Relaxed surfaces of PtZr7N2B8 (P-6m2)

Miller indices refer to the conventional cell with roughly a = 3.2 Å, c = 23.7 Å. A slab's termination, or an adsorbate's site, needn't be the most stable one. Unless it was free, the lattice is the bulk crystal's, which may come from another functional.

A (0001) slab with Pt beyond the crystal's formula (8 B, 2 N, 2 Pt and 7 Zr atoms), relaxed in r2SCAN:
19
Lattice="3.2 0 0 -1.6 2.7713 0 0 0 38.7484" pbc="T T F"
Pt 0 0 7.717
Zr 0 1.848 9.644
N 1.6 0.924 10.892
Zr 0 0 12.323
B 1.6 0.924 14.087
B 0 1.848 14.074
Zr 0 0 15.836
B 1.6 0.924 17.605
B 0 1.848 17.608
Zr 0 0 19.374
B 1.6 0.924 21.143
B 0 1.848 21.141
Zr 0 0 22.912
B 1.6 0.924 24.662
B 0 1.848 24.675
Zr 0 0 26.425
N 1.6 0.924 27.857
Zr 0 1.848 29.105
Pt 0 0 31.031

A (0001) slab (16 B, 4 N, 2 Pt and 14 Zr atoms), relaxed in r2SCAN:
36
Lattice="3.2 0 0 0 5.5426 0 0 0 38.7484" pbc="T T F"
Pt 0 5.538 7.771
Zr 0 1.838 9.623
Zr 1.6 4.586 9.668
N 1.6 0.923 10.89
N 0 3.699 10.916
Zr 0 0.004 12.314
Zr 1.6 2.775 12.316
B 1.6 0.931 14.087
B 0 1.852 14.071
B 0 3.695 14.091
B 1.6 4.621 14.064
Zr 0 0.003 15.838
Zr 1.6 2.776 15.839
B 1.6 0.928 17.606
B 0 1.851 17.609
B 0 3.698 17.609
B 1.6 4.623 17.606
Zr 0 0.004 19.374
Zr 1.6 2.775 19.374
B 1.6 0.927 21.139
B 0 1.851 21.143
B 0 3.699 21.143
B 1.6 4.623 21.14
Zr 0 0.004 22.909
Zr 1.6 2.775 22.911
B 1.6 0.924 24.657
B 0 1.85 24.684
B 0 3.702 24.661
B 1.6 4.623 24.677
Zr 0 0.004 26.432
Zr 1.6 2.775 26.434
N 1.6 0.928 27.833
N 0 3.694 27.859
Zr 0 1.814 29.081
Zr 1.6 4.61 29.126
Pt 1.6 2.766 30.978

A (0001) slab with Zr beyond the crystal's formula (8 B, 2 N, 1 Pt and 8 Zr atoms), relaxed in r2SCAN:
19
Lattice="3.2 0 0 -1.6 2.7713 0 0 0 38.7484" pbc="T T F"
Zr 0 0 7.57
B 1.6 0.924 9.253
B 0 1.848 9.251
Zr 0 0 11.029
B 1.6 0.924 12.78
B 0 1.848 12.802
Zr 0 0 14.554
N 1.6 0.924 15.973
Zr 0 1.848 17.224
Pt 0 0 19.374
Zr 0 1.848 21.524
N 1.6 0.924 22.775
Zr 0 0 24.194
B 0 1.848 25.947
B 1.6 0.924 25.968
Zr 0 0 27.72
B 1.6 0.924 29.496
B 0 1.848 29.497
Zr 0 0 31.179

A (0001) slab with B8Zr5 beyond the crystal's formula (16 B, 2 N, 1 Pt and 12 Zr atoms), relaxed in r2SCAN:
31
Lattice="3.2 0 0 -1.6 2.7713 0 0 0 52.8567" pbc="T T F"
Zr 0 0 7.566
B 1.6 0.924 9.247
B 0 1.848 9.246
Zr 0 0 11.019
B 1.6 0.924 12.787
B 0 1.848 12.786
Zr 0 0 14.558
B 1.6 0.924 16.32
B 0 1.848 16.319
Zr 0 0 18.087
B 1.6 0.924 19.836
B 0 1.848 19.859
Zr 0 0 21.608
N 1.6 0.924 23.028
Zr 0 1.848 24.284
Pt 0 0 26.428
Zr 0 1.848 28.573
N 1.6 0.924 29.828
Zr 0 0 31.249
B 1.6 0.924 33.021
B 0 1.848 32.998
Zr 0 0 34.77
B 1.6 0.924 36.536
B 0 1.848 36.537
Zr 0 0 38.299
B 1.6 0.924 40.07
B 0 1.848 40.071
Zr 0 0 41.838
B 1.6 0.924 43.61
B 0 1.848 43.611
Zr 0 0 45.291
